Relaxed structures from a DFT study of interstitial Cu at the Ga core of the 90° Shockley partial in GaAs (F-43m)

They can include metastable forms and reference structures, such as a clean host or a free molecule. Learned potentials proposed many of the starting structures, and made any amorphous part.

The defect in the dipole's cell (As288CuGa288, charge -1), relaxed in r2SCAN:
577
Lattice="19.6274 -19.6999 0.0151 21.968 19.6999 -0.0305 0 0 16.0337" pbc="T T T"
As 20.425 -16.823 0.011
Ga 22.711 -15.988 0.015
As 15.673 -13.537 0.008
As 22.619 -13.532 0.012
Ga 17.991 -12.712 0.012
Ga 24.898 -12.666 0.009
As 10.973 -10.272 0.017
As 17.963 -10.251 0.009
As 24.877 -10.227 0.006
Ga 20.283 -9.433 0.009
As 20.318 -6.977 0.01
As 27.203 -6.984 0.007
Ga 8.581 -6.152 0.016
Ga 29.504 -6.182 0.022
Ga 15.695 -6.147 0.001
Ga 22.636 -6.15 0.008
As 8.483 -3.696 0.021
As 22.749 -3.697 0.012
As 29.549 -3.74 0.019
Ga 3.805 -2.867 0.014
Ga 18.188 -2.87 0.003
Ga 25.066 -2.86 0
As 18.52 -0.425 -0.001
As 25.376 -0.418 0
Ga 1.108 0.419 0.026
Ga 20.847 0.421 -0.007
As 28.133 2.815 -0.001
As 35.438 2.816 -0.002
As 21.144 2.869 0.002
As 14.405 3.057 0.003
Ga 30.543 3.563 0.048
Ga 23.481 3.698 0.002
Ga 37.741 3.704 -0.016
Ga 16.689 3.786 0.011
As 30.589 6.069 0.016
As 16.731 6.212 0.007
As 23.584 6.156 0.002
Ga 32.922 6.93 -0.011
Ga 12.145 7.007 -0.013
Ga 19.025 7.008 0
Ga 25.915 6.969 0.006
As 12.134 9.432 -0.011
As 19.032 9.45 -0.001
As 25.943 9.431 -0.001
Ga 14.434 10.222 0.021
Ga 28.269 10.242 0.005
Ga 21.329 10.27 -0.007
As 14.406 12.654 0.048
As 21.283 12.722 -0.015
As 28.234 12.708 -0.009
Ga 16.69 13.474 -0.015
Ga 23.584 13.543 -0.015
As 23.473 15.997 -0.025
Ga 18.851 16.798 -0.021
As 3.446 -0.415 0.084
Ga 7.812 0.439 0.06
Ga 31.859 -3.025 0.171
Ga 13.914 0.682 0.196
As 32.374 -0.635 0.631
Ga 11.486 0.593 1.436
As 34.682 -0.61 1.712
As 12.242 -3.607 1.874
As 28.703 -0.456 1.946
As 10.962 2.957 1.938
As 16.98 -16.818 2.007
Ga 19.278 -15.983 2.017
As 19.166 -13.53 2.014
As 26.043 -13.494 1.997
Ga 14.459 -12.758 2.013
Ga 21.469 -12.709 2.015
As 14.46 -10.272 2.009
As 21.436 -10.256 2.012
As 28.306 -10.247 1.998
Ga 30.616 -9.492 2.008
Ga 9.811 -9.411 2.026
Ga 16.792 -9.439 2.015
Ga 23.738 -9.425 2.014
As 30.605 -7.072 2.01
As 16.833 -6.968 2.019
As 23.767 -6.976 2.012
As 9.821 -6.916 2.017
Ga 19.172 -6.155 2.016
Ga 26.074 -6.164 2.007
Ga 12.174 -6.091 1.95
As 5.019 -3.674 2.026
As 19.293 -3.695 2.023
As 26.16 -3.713 2.005
Ga 35.098 -3.02 1.984
Ga 21.632 -2.862 2.014
Ga 28.468 -2.912 2.017
Ga 14.669 -2.811 1.971
As 15.138 -0.376 2.022
As 21.917 -0.412 2.018
Ga 17.46 0.423 2.009
Ga 24.257 0.428 1.988
Ga 39.301 0.432 1.98
As 4.234 2.877 2.003
As 17.727 2.874 2.012
As 24.621 2.871 2.01
Ga 34.136 3.554 1.992
Ga 20.035 3.7 2.013
Ga 27.001 3.667 2.007
Ga 6.482 3.769 1.976
Ga 13.225 3.829 1.981
As 27.079 6.138 2.011
As 34.09 6.061 1.988
As 13.27 6.246 2.01
As 20.134 6.156 2.006
Ga 29.433 6.924 2.026
Ga 8.7 7.028 1.962
Ga 15.581 6.991 2.011
Ga 22.444 6.985 2.007
As 15.584 9.423 2.018
As 22.475 9.444 2.001
As 29.458 9.417 2.008
Ga 17.876 10.244 2.005
Ga 24.789 10.269 2.002
As 17.836 12.687 1.998
As 24.759 12.73 1.994
Ga 20.12 13.522 1.992
Ga 27.076 13.563 1.999
As 20.013 15.973 1.979
Ga 22.288 16.814 1.98
As 21.981 19.272 1.993
Ga 32.894 -6.296 2.097
Ga 7.335 -2.801 2.064
Ga 4.631 0.428 2.075
As 31.687 2.746 2.102
As 32.853 -3.873 2.197
As 7.013 -0.342 2.212
Ga 30.978 0.363 2.37
As 11.789 -0.395 3.68
Ga 35.698 0.402 3.833
Ga 11.17 -2.791 3.921
As 38.089 -0.43 3.903
Ga 27.638 0.387 3.94
As 20.437 -16.821 4.02
Ga 22.724 -15.988 4.027
As 15.671 -13.548 4.013
As 22.615 -13.539 4.02
Ga 17.991 -12.72 4.016
Ga 24.903 -12.712 4.018
As 10.977 -10.273 4.024
As 17.966 -10.26 4.015
As 24.863 -10.269 4.016
Ga 27.158 -9.468 4.009
Ga 13.3 -9.405 4.007
Ga 20.285 -9.439 4.016
As 20.323 -6.983 4.015
As 27.156 -7.04 4.013
As 13.321 -6.914 3.99
Ga 29.466 -6.324 4.014
Ga 22.639 -6.152 4.015
Ga 15.673 -6.11 4.017
Ga 8.667 -6.017 4.027
As 29.448 -3.915 4.004
As 36.236 -3.763 4.007
As 22.753 -3.699 4.014
As 15.766 -3.636 4.025
As 8.687 -3.503 4.033
Ga 3.782 -2.879 4.021
Ga 25.072 -2.876 4.009
Ga 18.152 -2.849 4.022
As 3.443 -0.423 4.028
As 25.326 -0.423 4.004
Ga 1.129 0.424 4.005
Ga 20.824 0.423 4.038
As 28.139 2.821 4.034
As 35.411 2.847 3.977
As 14.292 2.891 3.973
As 21.15 2.871 4.018
As 7.569 3.007 4.002
Ga 16.596 3.691 4.01
Ga 23.486 3.705 4.012
Ga 37.744 3.691 3.972
Ga 9.845 3.829 3.965
As 16.688 6.14 4.011
As 23.595 6.167 4.01
As 9.845 6.252 3.96
Ga 32.933 6.929 4.001
Ga 12.139 7.032 4.013
Ga 18.99 6.964 4.009
Ga 25.927 6.988 4.008
As 19.015 9.414 4.005
As 12.13 9.453 4.014
As 25.968 9.459 4.004
Ga 14.444 10.197 4.031
Ga 21.313 10.249 4.005
Ga 28.3 10.293 4.003
As 21.275 12.704 3.997
As 28.302 12.78 3.996
Ga 16.69 13.489 4.005
Ga 23.573 13.53 3.996
As 23.458 15.984 3.987
Ga 18.851 16.819 3.969
As 18.47 -0.402 4.066
Ga 14.074 0.428 4.057
Ga 30.566 3.59 4.104
As 30.59 6.084 4.057
As 14.427 12.62 4.057
Ga 31.666 -3.05 4.198
Ga 8.062 0.618 4.287
As 31.138 -0.647 4.695
Ga 10.297 0.608 5.325
As 28.867 -0.618 5.797
As 34.803 -0.48 5.877
Ga 39.239 0.415 5.93
As 10.944 2.924 5.923
As 16.953 -16.827 6.013
Ga 19.262 -15.997 6.022
As 19.156 -13.54 6.024
As 26.041 -13.497 6.036
Ga 14.501 -12.713 6.018
Ga 21.462 -12.72 6.027
As 21.428 -10.264 6.024
As 28.308 -10.251 6.015
As 14.482 -10.243 6.008
Ga 30.611 -9.472 6.036
Ga 9.814 -9.404 6.027
Ga 16.81 -9.423 6.016
Ga 23.731 -9.437 6.02
As 16.848 -6.96 6.009
As 23.755 -6.99 6.022
As 30.601 -7.048 6.041
As 9.824 -6.909 6.029
Ga 26.063 -6.197 6.024
Ga 12.169 -6.066 6.011
Ga 19.184 -6.15 6.017
As 26.127 -3.753 6.023
As 4.998 -3.702 6.015
As 19.31 -3.694 6.013
As 12.224 -3.573 6.013
Ga 28.43 -3.021 5.997
Ga 21.651 -2.862 6.021
Ga 35.077 -2.942 5.992
Ga 7.299 -2.813 6.02
As 21.963 -0.415 6.025
Ga 24.291 0.433 6.023
As 4.228 2.881 6.02
As 17.699 2.866 6.022
As 24.618 2.879 6.02
Ga 13.231 3.732 5.986
Ga 20.019 3.69 6.018
Ga 26.981 3.69 6.012
Ga 34.227 3.674 6.022
Ga 6.487 3.766 6.03
As 20.126 6.149 6.016
As 34.15 6.142 6.003
As 13.257 6.176 6.001
As 27.076 6.155 6.017
Ga 8.704 7.016 5.983
Ga 15.563 6.957 6.016
Ga 22.439 6.976 6.014
Ga 29.42 6.967 6.033
As 15.582 9.39 6.025
As 22.471 9.434 6.009
As 29.454 9.446 6.014
Ga 17.872 10.226 6.008
Ga 24.786 10.255 6.008
As 17.841 12.67 5.999
As 24.751 12.715 6
Ga 20.117 13.53 5.996
Ga 27.065 13.542 5.996
As 20.007 15.987 5.98
Ga 22.285 16.826 5.987
As 21.972 19.285 5.967
Ga 32.903 -6.294 6.067
As 32.869 -3.869 6.121
Ga 14.636 -2.785 6.058
As 6.751 -0.399 6.093
Ga 4.471 0.42 6.058
Ga 17.326 0.423 6.082
As 31.903 2.812 6.111
As 14.935 -0.334 6.197
Ga 32.56 0.417 6.347
As 10.191 -0.398 7.625
Ga 10.806 -2.786 7.917
Ga 35.903 0.362 7.881
Ga 9.869 3.779 7.938
As 20.425 -16.824 8.031
Ga 22.713 -15.991 8.033
As 15.673 -13.54 8.027
As 22.62 -13.535 8.032
Ga 17.991 -12.712 8.03
Ga 24.902 -12.672 8.028
As 10.979 -10.259 8.035
As 17.965 -10.249 8.026
As 24.877 -10.231 8.027
Ga 13.31 -9.425 8.015
Ga 20.285 -9.43 8.028
Ga 27.183 -9.434 8.024
As 20.323 -6.972 8.027
As 27.202 -6.99 8.031
As 13.353 -6.949 7.992
Ga 29.506 -6.191 8.044
Ga 8.591 -6.126 8.034
Ga 15.7 -6.141 8.02
Ga 22.643 -6.146 8.029
As 36.228 -3.787 7.985
As 8.497 -3.667 8.035
As 15.828 -3.682 8.015
As 22.766 -3.688 8.029
As 29.557 -3.743 8.036
Ga 3.805 -2.868 8.03
Ga 18.193 -2.867 8.026
Ga 25.095 -2.862 8.032
As 18.54 -0.424 8.024
As 25.499 -0.42 7.961
As 38.218 -0.438 7.966
Ga 1.102 0.417 8.036
Ga 20.869 0.419 8.026
Ga 27.899 0.41 7.963
As 35.434 2.811 8.006
As 7.628 2.884 8.007
As 21.148 2.869 8.024
As 28.186 2.855 7.99
As 14.365 3.007 8.014
Ga 23.484 3.7 8.027
Ga 37.74 3.697 8.002
Ga 16.649 3.758 8.024
As 30.598 6.108 8.026
As 9.842 6.209 7.978
As 16.714 6.19 8.026
As 23.587 6.158 8.022
Ga 32.937 6.947 8.011
Ga 12.137 6.998 8.002
Ga 19.009 6.997 8.019
Ga 25.92 6.968 8.026
As 12.129 9.425 8.015
As 19.024 9.442 8.018
As 25.948 9.432 8.017
Ga 14.438 10.19 8.025
Ga 21.322 10.267 8.011
Ga 28.273 10.253 8.023
As 14.418 12.614 8.044
As 21.28 12.72 8.004
As 28.244 12.72 8.009
Ga 16.688 13.473 7.994
Ga 23.581 13.543 8.003
As 23.472 15.998 7.993
Ga 18.847 16.8 7.986
As 3.445 -0.416 8.091
Ga 7.908 0.406 8.069
Ga 30.59 3.621 8.07
Ga 31.876 -3.028 8.174
Ga 13.895 0.625 8.273
As 32.402 -0.633 8.562
Ga 11.651 0.597 9.287
As 34.694 -0.614 9.76
As 12.237 -3.577 9.869
As 10.989 2.915 9.907
As 16.97 -16.824 10.028
Ga 19.269 -15.985 10.034
As 19.163 -13.531 10.032
As 26.047 -13.5 10.018
Ga 14.46 -12.757 10.032
Ga 21.467 -12.708 10.032
As 14.463 -10.27 10.026
As 21.439 -10.253 10.03
As 28.308 -10.265 10.026
Ga 30.606 -9.479 10.031
Ga 9.815 -9.402 10.045
Ga 16.795 -9.436 10.033
Ga 23.741 -9.419 10.033
As 30.596 -7.057 10.044
As 16.839 -6.965 10.037
As 23.776 -6.97 10.032
As 9.825 -6.905 10.032
Ga 19.178 -6.15 10.035
Ga 26.084 -6.151 10.033
Ga 12.174 -6.062 9.96
As 5.019 -3.674 10.043
As 19.311 -3.69 10.04
As 26.187 -3.7 10.036
Ga 35.089 -3.029 10
Ga 21.656 -2.855 10.036
Ga 14.679 -2.808 9.996
As 28.781 -0.452 10.042
As 22.002 -0.41 10.022
Ga 17.5 0.416 10.046
Ga 24.38 0.415 10.008
Ga 39.271 0.421 9.991
As 4.235 2.876 10.023
As 17.724 2.872 10.024
As 24.648 2.868 10.019
Ga 34.128 3.546 10.011
Ga 20.03 3.702 10.028
Ga 27.026 3.651 10.038
Ga 6.486 3.762 9.98
Ga 13.223 3.834 9.991
As 27.093 6.128 10.022
As 34.097 6.058 10.005
As 13.274 6.248 10.023
As 20.133 6.157 10.022
Ga 29.441 6.932 10.049
Ga 8.713 7 9.991
Ga 15.581 6.994 10.03
Ga 22.444 6.986 10.024
As 15.583 9.424 10.039
As 22.474 9.445 10.018
As 29.462 9.424 10.025
Ga 17.871 10.25 10.021
Ga 24.789 10.268 10.018
As 17.828 12.694 10.015
As 24.759 12.73 10.01
Ga 20.113 13.527 10.007
Ga 27.075 13.563 10.016
As 20.002 15.977 9.994
Ga 22.278 16.816 9.994
As 21.96 19.272 9.996
Ga 32.904 -6.341 10.077
Ga 28.504 -2.903 10.055
Ga 7.337 -2.806 10.081
As 15.207 -0.395 10.065
Ga 4.629 0.426 10.079
As 31.689 2.768 10.097
As 32.873 -3.946 10.162
As 7.013 -0.349 10.201
Ga 31.059 0.366 10.315
As 11.765 -0.381 11.618
Ga 11.181 -2.77 11.929
As 38.101 -0.428 11.942
Ga 35.683 0.362 11.896
Ga 9.877 3.747 11.932
As 20.433 -16.82 12.036
Ga 22.721 -15.984 12.041
As 15.665 -13.559 12.031
As 22.618 -13.533 12.036
Ga 17.984 -12.724 12.034
Ga 24.907 -12.7 12.031
As 10.979 -10.276 12.04
As 17.966 -10.262 12.032
As 24.875 -10.253 12.033
Ga 13.298 -9.401 12.021
Ga 20.285 -9.437 12.034
Ga 27.173 -9.44 12.027
As 20.33 -6.98 12.033
As 27.185 -7.003 12.036
As 13.321 -6.908 11.999
Ga 29.484 -6.213 12.046
Ga 15.676 -6.113 12.038
Ga 22.647 -6.143 12.036
Ga 8.668 -6.017 12.043
As 36.227 -3.753 12.034
As 22.778 -3.691 12.035
As 15.774 -3.644 12.045
As 8.693 -3.502 12.048
Ga 3.776 -2.881 12.034
Ga 18.161 -2.85 12.037
As 3.431 -0.424 12.029
As 25.431 -0.418 12.043
Ga 1.114 0.423 12.01
Ga 14.059 0.416 12.047
Ga 20.878 0.421 12.04
As 35.389 2.82 12.001
As 14.296 2.888 11.98
As 21.163 2.872 12.025
As 7.571 3.011 12.024
Ga 16.598 3.695 12.021
Ga 23.501 3.698 12.026
Ga 37.718 3.676 11.993
As 16.69 6.147 12.03
As 9.865 6.194 11.989
As 23.602 6.162 12.021
Ga 32.935 6.923 12.02
Ga 12.141 7.035 12.022
Ga 18.991 6.969 12.024
Ga 25.934 6.981 12.021
As 19.014 9.42 12.021
As 12.127 9.457 12.029
As 25.97 9.454 12.016
Ga 21.312 10.253 12.02
Ga 28.302 10.29 12.023
As 21.27 12.708 12.012
As 28.303 12.778 12.013
Ga 16.68 13.502 12.023
Ga 23.569 13.531 12.01
As 23.451 15.985 12.001
Ga 18.846 16.826 11.99
As 29.504 -3.789 12.075
Ga 31.772 -2.982 12.134
Ga 25.103 -2.858 12.051
As 32.277 -0.647 12.086
As 18.529 -0.407 12.08
As 28.155 2.817 12.063
Ga 30.563 3.583 12.12
As 30.596 6.08 12.073
Ga 14.442 10.21 12.051
As 14.418 12.631 12.076
Ga 27.802 0.352 12.156
Ga 7.957 0.619 12.295
Ga 10.211 0.534 13.238
As 16.949 -16.831 14.031
Ga 19.256 -15.997 14.037
As 19.156 -13.539 14.04
As 26.043 -13.487 14.05
Ga 14.485 -12.728 14.033
Ga 21.462 -12.714 14.041
As 14.475 -10.253 14.021
As 21.434 -10.258 14.04
As 28.315 -10.253 14.025
Ga 30.611 -9.452 14.046
Ga 9.814 -9.411 14.042
Ga 16.804 -9.432 14.033
Ga 23.737 -9.422 14.034
As 16.847 -6.969 14.027
As 23.772 -6.972 14.04
As 9.824 -6.915 14.044
Ga 19.182 -6.155 14.033
Ga 26.081 -6.151 14.04
Ga 12.17 -6.07 14.023
As 4.993 -3.706 14.03
As 19.311 -3.699 14.029
As 12.225 -3.575 14.023
Ga 21.651 -2.864 14.033
Ga 35.086 -2.908 14.03
Ga 7.301 -2.833 14.032
As 34.826 -0.461 13.999
As 21.969 -0.418 14.038
Ga 24.297 0.422 14.027
Ga 39.258 0.411 13.953
As 4.226 2.884 14.034
As 11.013 2.942 13.981
As 17.707 2.875 14.032
As 24.625 2.873 14.036
Ga 34.189 3.628 14.041
Ga 20.028 3.692 14.024
Ga 26.991 3.691 14.041
Ga 6.483 3.778 14.048
Ga 13.296 3.792 13.994
As 34.136 6.111 14.024
As 13.28 6.22 14.015
As 20.131 6.151 14.028
As 27.076 6.156 14.035
Ga 8.712 7.009 13.99
Ga 15.584 6.991 14.035
Ga 22.445 6.975 14.024
As 22.472 9.434 14.022
As 29.455 9.436 14.033
Ga 17.878 10.241 14.024
Ga 24.786 10.253 14.02
As 17.838 12.681 14.016
As 24.748 12.713 14.013
Ga 20.116 13.536 14.014
Ga 27.062 13.537 14.01
As 20.004 15.989 13.999
Ga 22.283 16.827 14.005
As 21.987 19.287 13.991
As 30.605 -7.026 14.053
Ga 32.902 -6.253 14.091
As 32.869 -3.833 14.135
As 26.187 -3.708 14.054
Ga 14.639 -2.786 14.072
Ga 28.47 -2.803 14.057
As 29.077 -0.459 14.062
As 6.711 -0.416 14.114
Ga 4.436 0.42 14.069
Ga 17.355 0.431 14.071
As 31.857 2.759 14.126
Ga 29.424 6.953 14.054
As 15.585 9.422 14.051
As 14.961 -0.331 14.175
Ga 32.396 0.319 14.283
Cu 11.804 0.905 15.064
As 10.06 -0.532 15.733
Ga 27.738 0.355 15.886
Ga 35.968 0.387 15.922
Ga 13.304 -9.436 16.029
Ga 27.182 -9.426 16.028
As 13.349 -6.958 16.006
As 36.232 -3.792 16.01
As 15.824 -3.685 16.029
Ga 10.818 -2.885 15.963
As 38.26 -0.438 16.006
As 7.631 2.908 16.022
Ga 9.878 3.798 15.977
As 9.846 6.225 15.996
